Relaxed structures from a DFT study of a Si dangling bond (backed by three C) near the interface of SiO2 on the polar faces of 4H-SiC (model 3)

They can include metastable forms and reference structures, such as a clean host or a free molecule. Learned potentials proposed many of the starting structures, and made any amorphous part.

A reaction's end (C91H8O62Si119, charge +1, net moment 1 μB), relaxed in HSE06:
280
Lattice="11.0972 0 0 -0.4268 11.089 0 -0.2774 0.1456 26.3739" pbc="T T T"
C 4.117 4.49 0.615
C 3.275 7.477 0.585
C 0.039 0.046 0.745
C 8.034 0.784 0.673
C 5.027 1.518 0.7
C 1.957 2.174 0.745
C 10.129 3.004 0.727
C 7.126 3.757 0.677
C 1.153 5.212 0.744
C 5.509 9.64 0.68
C 9.294 5.957 0.787
C 6.31 6.701 0.76
C 0.333 8.162 0.788
C 8.512 8.973 0.813
C 2.41 10.403 0.827
Si 3.712 2.743 1.235
Si 9.773 1.255 1.27
Si 6.735 2.019 1.305
Si 0.726 3.488 1.332
Si 8.844 4.232 1.311
Si 5.843 4.974 1.303
Si 2.863 5.734 1.264
Si 8.027 7.196 1.339
Si 5.011 7.933 1.294
Si 4.185 10.876 1.275
Si -0.107 6.445 1.36
Si 2.029 8.65 1.364
Si 10.23 9.438 1.399
Si 7.176 10.176 1.362
Si 1.625 0.535 1.616
C 9.73 1.263 3.195
C 6.726 2.01 3.195
C 3.721 2.748 3.164
C 0.747 3.484 3.226
C 8.853 4.221 3.208
C 5.856 4.967 3.192
C 2.884 5.718 3.175
C -0.098 6.444 3.245
C 8.015 7.202 3.224
C 5.008 7.929 3.191
C 7.165 10.151 3.235
C 4.166 10.876 3.191
C 2.04 8.653 3.253
C 10.177 9.413 3.278
C 1.614 0.53 3.408
Si 6.298 0.286 3.833
Si 8.438 2.494 3.824
Si 5.435 3.241 3.81
Si 2.458 3.988 3.819
Si 10.564 4.719 3.844
Si 7.575 5.458 3.821
Si 4.583 6.203 3.82
Si 6.721 8.419 3.832
Si 3.744 9.157 3.845
Si 3.344 1.035 3.877
Si 0.31 1.779 3.896
Si 1.61 6.93 3.856
Si 9.725 7.682 3.861
Si 0.769 9.872 3.93
Si 8.879 10.639 3.857
C 6.297 0.28 5.727
C 8.437 2.491 5.727
C 5.44 3.237 5.713
C 2.462 3.983 5.726
C 10.572 4.716 5.74
C 7.577 5.451 5.719
C 4.588 6.201 5.72
C 1.614 6.933 5.75
C 6.721 8.411 5.728
C 3.744 9.159 5.741
C 3.328 1.028 5.767
C 0.32 1.768 5.779
C 9.72 7.675 5.754
C 0.763 9.883 5.806
C 8.868 10.63 5.752
Si 6.723 2.004 6.335
Si 8.865 4.221 6.338
Si 5.865 4.964 6.33
Si 8.005 7.176 6.333
Si 7.15 10.136 6.34
Si 1.611 0.534 6.389
Si 9.714 1.265 6.368
Si 3.74 2.756 6.359
Si 0.759 3.493 6.37
Si 2.89 5.704 6.358
Si -0.094 6.44 6.356
Si 5.015 7.921 6.353
Si 2.049 8.653 6.38
Si 10.143 9.396 6.38
Si 4.172 10.877 6.369
C 6.723 1.998 8.224
C 3.731 2.75 8.246
C 8.875 4.221 8.225
C 5.862 4.961 8.22
C -0.086 6.44 8.248
C 8.008 7.17 8.217
C 5.011 7.918 8.248
C 7.148 10.13 8.228
C 1.604 0.53 8.293
C 9.718 1.255 8.253
C 0.764 3.485 8.266
C 2.887 5.706 8.253
C 2.05 8.658 8.269
C 10.143 9.391 8.282
C 4.163 10.873 8.258
Si 8.009 0.763 8.848
Si 7.157 3.732 8.817
Si 9.3 5.953 8.844
Si 6.301 6.687 8.837
Si 8.413 8.888 8.837
Si 5.005 1.518 8.86
Si 2.04 2.256 8.916
Si 10.15 2.978 8.866
Si 4.154 4.468 8.872
Si 1.19 5.208 8.886
Si 3.311 7.419 8.906
Si 0.352 8.157 8.864
Si 5.445 9.641 8.872
Si 2.46 10.382 8.902
Si 10.564 11.123 8.902
C 8.009 0.751 10.727
C 4.997 1.52 10.746
C 7.166 3.739 10.683
C 9.32 5.963 10.735
C 6.303 6.691 10.716
C 8.394 8.867 10.744
C 2.038 2.25 10.834
C 10.154 2.956 10.753
C 4.144 4.471 10.767
C 1.191 5.204 10.788
C 3.301 7.422 10.825
C 0.378 8.151 10.779
C 5.45 9.639 10.767
C 2.456 10.386 10.801
C 10.549 11.094 10.863
Si 10.117 9.313 11.207
Si 6.725 2.009 11.266
Si 8.885 4.223 11.289
Si 5.873 4.965 11.284
Si 9.663 1.259 11.442
Si 0.742 3.489 11.408
Si -0.067 6.435 11.39
Si 7.998 7.128 11.373
Si 5.028 7.907 11.377
Si 7.159 10.137 11.384
Si 4.171 10.88 11.378
Si 1.612 0.517 11.462
Si 3.76 2.764 11.456
Si 2.881 5.689 11.462
Si 2.058 8.69 11.481
C 6.731 2.001 13.077
C 8.921 4.262 13.114
C 5.874 5 13.099
C 0.711 3.537 13.293
C -0.045 6.523 13.322
C 8.044 7.143 13.323
C 5.047 7.886 13.254
C 7.188 10.125 13.279
C 4.192 10.882 13.258
C 1.611 0.572 13.355
C 9.634 1.294 13.371
C 3.804 2.798 13.423
C 2.874 5.689 13.424
C 2.075 8.737 13.425
Si 9.761 7.826 13.553
Si 6.318 0.344 13.758
Si 8.294 2.663 13.848
Si 6.753 8.38 13.841
Si 3.387 1.048 13.921
Si 0.26 1.807 13.858
Si 5.661 3.311 13.866
Si 10.513 4.793 13.878
Si 7.553 5.266 13.86
Si 4.65 6.144 13.855
Si 3.867 9.162 13.95
Si 2.399 3.931 14.029
Si 1.665 7.013 14.02
Si 0.892 10.018 14.241
Si 8.752 10.729 14.17
C 10.162 9.442 14.379
C 7.176 3.742 15.083
O 6.309 0.586 15.368
O 3.511 0.976 15.546
O 0.145 1.851 15.471
O 10.225 4.937 15.504
O 4.894 5.93 15.459
O 6.741 8.3 15.467
H 10.095 9.275 15.468
O 4.233 9.12 15.577
O 2.055 3.677 15.655
O 1.723 7.207 15.653
O 8.317 10.909 15.748
O 1.257 10.293 15.831
H 7.168 3.734 16.167
Si 7.351 0.142 16.511
Si 1.042 2.687 16.521
Si 5.556 8.752 16.486
Si 2.57 0.295 16.667
Si 10.527 4.933 17.101
Si 4.739 6.041 17.059
Si 1.876 6.79 17.216
O 6.21 9.996 17.287
O 1.793 1.547 17.364
O 3.196 5.916 17.443
O 7.619 1.363 17.498
O -0.014 3.459 17.468
O 0.627 5.882 17.521
O 5.262 7.521 17.483
O 5.496 4.839 17.804
O 2.909 10.695 17.885
O 9.351 5.56 18.021
O 1.849 7.91 18.374
Si 7.495 1.732 19.042
O 7.03 3.269 19.192
Si 5.699 4.18 19.271
O 10.553 7.698 19.418
Si 9.653 6.33 19.452
Si 2.639 10.606 19.481
O 4.452 3.252 19.718
Si 0.955 8.282 19.694
O 6.427 0.749 19.767
O 8.935 1.538 19.756
O 1.191 9.896 19.774
O 8.2 6.74 20.002
O 3.837 9.649 19.995
O 3.092 0.988 20.157
O 5.927 5.379 20.317
O 10.43 5.236 20.369
O 5.959 8.014 20.523
Si 3.85 2.244 20.849
Si 6.792 6.658 20.782
O 1.432 7.707 21.14
Si 4.807 8.99 21.099
Si 6.249 0.668 21.389
Si 9.06 1.663 21.361
O 9.469 3.16 21.729
O 5.028 1.639 21.784
O 2.884 3.08 21.816
Si 10.344 4.501 21.805
O 5.545 10.233 21.844
O 10.117 0.628 21.988
O 7.615 1.272 22.004
O 2.768 5.721 22.093
O 3.883 8.102 22.069
Si 2.5 7.304 22.292
O 7.106 6.453 22.356
O 0.667 4.187 22.471
Si 2.261 4.296 22.659
O 9.573 5.502 22.781
O 8.771 9.62 23.27
Si 8.215 6.008 23.43
Si 9.509 11.051 23.442
O 2.044 7.615 23.852
O -0.118 11.043 24.109
O 2.662 4.237 24.24
O 8.678 7.269 24.309
Si 8.082 8.735 24.431
O 9.03 0.81 24.466
O 7.666 4.958 24.494
O 6.476 8.636 24.536
O 5.231 4.063 24.63
O 7.18 2.443 24.669
O 3.981 9.106 24.696
O 5.957 11.118 24.685
O 4.095 6.396 24.771
Si 3.188 7.727 25.048
Si 3.902 4.818 25.123
Si 7.601 0.995 25.193
Si 6.727 3.869 25.198
Si 5.399 9.68 25.199
Si 0.827 0.393 25.562
O 1.37 1.961 25.721
O 8.564 9.412 25.808
O 1.744 10.547 25.795
H 4.755 1.648 25.976
H 9.888 3.17 26.003
H 0.826 5.347 26.02
H 6.051 6.845 26.04
H 9.048 6.123 26.072
H 0.054 8.319 26.066
